Relaxed surfaces of Ra3Er2O5I2 (I4/mmm)

Miller indices refer to the conventional cell with roughly a = 4.5 Å, c = 28.5 Å. A slab's termination, or an adsorbate's site, needn't be the most stable one. Unless it was free, the lattice is the bulk crystal's, which may come from another functional.

A (001) slab (2 Er, 2 I, 5 O and 3 Ra atoms), relaxed in r2SCAN with the first 4 atoms held:
12
Lattice="4.4788 0 0 0 4.4788 0 0 0 27.3285" pbc="T T F"
Er 0 0 11.576
O 0 0 13.664
Ra 2.239 2.239 13.664
Er 0 0 15.752
I 0 0 7.937
Ra 2.239 2.239 9.624
O 2.239 0 11.327
O 0 2.239 11.327
O 2.239 0 16.002
O 0 2.239 16.002
Ra 2.239 2.239 17.704
I 0 0 19.392

A (001) slab (4 Er, 4 I, 10 O and 6 Ra atoms), relaxed in r2SCAN with the first 14 atoms held:
24
Lattice="4.4788 0 0 0 4.4788 0 0 0 41.7392" pbc="T T F"
O 0 0 13.664
Ra 2.239 2.239 13.664
Er 0 0 15.752
O 2.239 0 16.002
O 0 2.239 16.002
Ra 2.239 2.239 17.706
I 0 0 19.369
I 2.239 2.239 22.371
Ra 0 0 24.033
O 2.239 0 25.737
O 0 2.239 25.737
Er 2.239 2.239 25.987
Ra 0 0 28.075
O 2.239 2.239 28.075
I 0 0 7.937
Ra 2.239 2.239 9.624
O 2.239 0 11.327
O 0 2.239 11.327
Er 0 0 11.576
Er 2.239 2.239 30.163
O 2.239 0 30.412
O 0 2.239 30.412
Ra 0 0 32.115
I 2.239 2.239 33.802
